Relaxed structures from a DFT study of a free-standing (101) film of 5 cation layers cut from tetragonal (P42/nmc) HfO2; indexed on a 3.6 × 3.6 × 5.2 Å cell, with 2 × (O replaced by 2 F) on each face per 45 Å² cell

They can include metastable forms, forms that only their symmetry keeps from distorting, and reference structures, such as a clean host or a free molecule. Many lattices were held, and may come from another functional. Learned potentials proposed many of the starting structures, and made any amorphous part.

A film (8 F, 20 Hf and 36 O atoms), relaxed in r2SCAN+rVV10:
64
Lattice="7.1306 0 0 3.5653 6.2695 0 0 0 30.1" pbc="T T F"
F 1.779 1.379 7.041
F 5.351 1.395 7.002
F 3.546 6.13 8.149
F 7.149 6.13 8.144
O 5.357 3.586 8.568
O 8.919 3.585 8.589
Hf 1.789 1.377 8.927
Hf 5.355 1.364 8.887
Hf 3.577 4.357 9.19
Hf 7.135 4.363 9.193
O 3.582 2.094 9.604
O 7.128 2.092 9.613
O 5.352 5.79 9.944
O 8.909 5.798 9.957
O 3.574 4.28 11.171
O 7.127 4.28 11.176
O 1.792 1.619 11.517
O 5.35 1.613 11.553
Hf 5.353 5.64 12
Hf 8.918 5.65 12.004
Hf 3.57 2.426 12.127
Hf 7.138 2.419 12.12
O 3.565 0.166 12.645
O 7.141 0.169 12.63
O 5.345 3.789 12.957
O 8.921 3.787 12.95
O 3.566 2.31 14.149
O 7.139 2.308 14.139
O 5.347 5.904 14.461
O 8.923 5.906 14.452
Hf 5.351 3.647 14.992
Hf 8.917 3.643 14.986
Hf 3.57 0.443 15.061
Hf 7.135 0.454 15.077
O 3.567 4.455 15.615
O 7.136 4.462 15.587
O 1.777 1.784 15.916
O 5.362 1.784 15.912
O 3.573 0.301 17.095
O 7.134 0.309 17.115
O 5.369 3.928 17.418
O 8.9 3.926 17.424
Hf 1.783 1.672 17.936
Hf 5.353 1.669 17.933
Hf 3.569 4.702 18.051
Hf 7.134 4.735 18.064
O 3.57 2.486 18.466
O 7.132 2.467 18.575
O 5.371 6.084 18.886
O 8.901 6.084 18.888
O 3.573 4.556 20.088
O 7.136 4.579 20.13
O 1.815 2.003 20.449
O 5.322 2.002 20.452
Hf 5.361 6.003 20.869
Hf 8.905 6.005 20.871
Hf 7.133 2.701 21.089
Hf 3.568 2.744 21.214
O 7.134 0.51 21.45
O 3.567 0.507 21.513
F 5.29 4.24 21.921
F 8.983 4.241 21.92
F 7.138 2.738 22.976
F 3.571 2.68 23.098

A film (8 F, 20 Hf and 36 O atoms), relaxed in r2SCAN+rVV10:
64
Lattice="7.1306 0 0 3.5653 6.2695 0 0 0 30.3" pbc="T T F"
F 5.412 1.406 7.006
F 1.898 1.295 7.234
F 7.348 6.021 8.197
F 3.539 6.115 8.233
O 5.286 3.561 8.606
O 8.866 3.555 8.735
Hf 5.302 1.306 8.887
Hf 1.724 1.39 9.114
Hf 3.517 4.341 9.281
Hf 7.036 4.315 9.279
O 3.573 2.038 9.694
O 7.025 2.082 9.707
O 5.41 5.758 10.003
O 9.008 5.806 10.091
O 3.644 4.233 11.257
O 7.123 4.263 11.267
O 1.755 1.619 11.542
O 5.316 1.585 11.75
Hf 5.333 5.59 12.075
Hf 8.895 5.662 12.114
Hf 3.524 2.402 12.232
Hf 7.103 2.404 12.228
O 7.15 0.142 12.713
O 3.511 0.149 12.751
O 8.944 3.771 13.032
O 5.377 3.784 13.086
O 7.192 2.277 14.237
O 3.552 2.299 14.259
O 8.912 5.907 14.528
O 5.317 5.885 14.614
Hf 8.894 3.611 15.068
Hf 5.32 3.662 15.118
Hf 3.551 0.422 15.162
Hf 7.111 0.446 15.204
O 3.522 4.443 15.748
O 7.132 4.448 15.66
O 5.39 1.785 16.005
O 1.782 1.778 16.056
O 3.651 0.269 17.186
O 7.131 0.31 17.25
O 5.36 3.948 17.506
O 8.846 3.914 17.587
Hf 5.304 1.637 18.019
Hf 1.714 1.702 18.078
Hf 3.541 4.677 18.165
Hf 7.102 4.754 18.206
O 3.542 2.481 18.501
O 7.052 2.462 18.75
O 5.432 6.117 19.007
O 8.91 6.079 19.038
O 3.727 4.509 20.174
O 7.177 4.597 20.288
O 1.773 2.066 20.543
O 5.205 1.981 20.612
Hf 5.269 5.975 20.987
Hf 8.766 6.061 21.019
Hf 7.046 2.681 21.148
Hf 3.488 2.772 21.413
O 7.067 0.518 21.522
O 3.447 0.523 21.691
F 5.329 4.224 22.071
F 9.171 4.361 22.075
F 7.313 2.783 23.018
F 3.611 2.671 23.294

A film (8 F, 20 Hf and 36 O atoms), relaxed in r2SCAN+rVV10:
64
Lattice="7.1306 0 0 3.5653 6.2695 0 0 0 31" pbc="T T F"
F 5.658 1.184 7.017
F 1.606 0.964 7.544
F 7.575 5.766 8.206
F 3.322 5.603 8.433
O 5.757 3.268 8.703
Hf 5.605 1.01 8.9
O 1.965 3.341 9.102
Hf 1.959 1.23 9.389
Hf 3.978 3.92 9.371
O 3.886 1.821 9.54
Hf 7.359 4.243 9.525
O 5.533 5.514 10.049
O 7.204 1.635 10.067
O 8.689 5.732 10.438
O 3.947 3.907 11.322
O 7.029 3.965 11.535
O 2.117 1.441 11.654
Hf 5.465 5.334 12.158
O 5.407 1.512 12.264
Hf 7.385 2.079 12.331
Hf 8.92 5.639 12.419
O 3.736 6.226 12.59
Hf 3.671 2.379 12.687
O 9.089 3.688 13.169
O 7.062 6.191 13.18
O 5.075 3.864 13.568
O 7.483 2.025 14.341
O 3.415 2.172 14.718
O 9.109 5.91 14.725
Hf 8.891 3.491 15.246
O 5.288 5.94 15.316
Hf 3.698 0.234 15.426
Hf 5.188 3.813 15.575
O 7.163 4.376 15.685
Hf 7.125 0.556 15.756
O 5.472 1.875 16.284
O 3.342 4.408 16.275
O 1.403 2.02 16.66
O 3.811 0.182 17.433
O 6.928 0.359 17.833
O 5.389 4.127 17.821
Hf 5.215 1.667 18.315
O 8.715 4.089 18.41
Hf 3.531 4.677 18.582
Hf 1.501 1.967 18.67
O 3.479 2.534 18.737
Hf 6.986 4.981 18.843
O 6.769 2.606 19.347
O 1.858 0.081 19.467
O 4.939 0.139 19.679
O 3.763 4.584 20.563
O 1.681 2.411 20.935
O 6.918 4.801 20.952
O 5 2.225 21.46
Hf 5.093 6.072 21.477
Hf 4.909 0.125 21.63
Hf 6.927 2.816 21.613
O 6.921 0.705 21.9
Hf 3.281 3.036 22.1
O 3.129 0.778 22.299
F 9.128 4.712 22.568
F 4.877 4.549 22.794
F 7.278 3.081 23.458
F 3.228 2.862 23.983
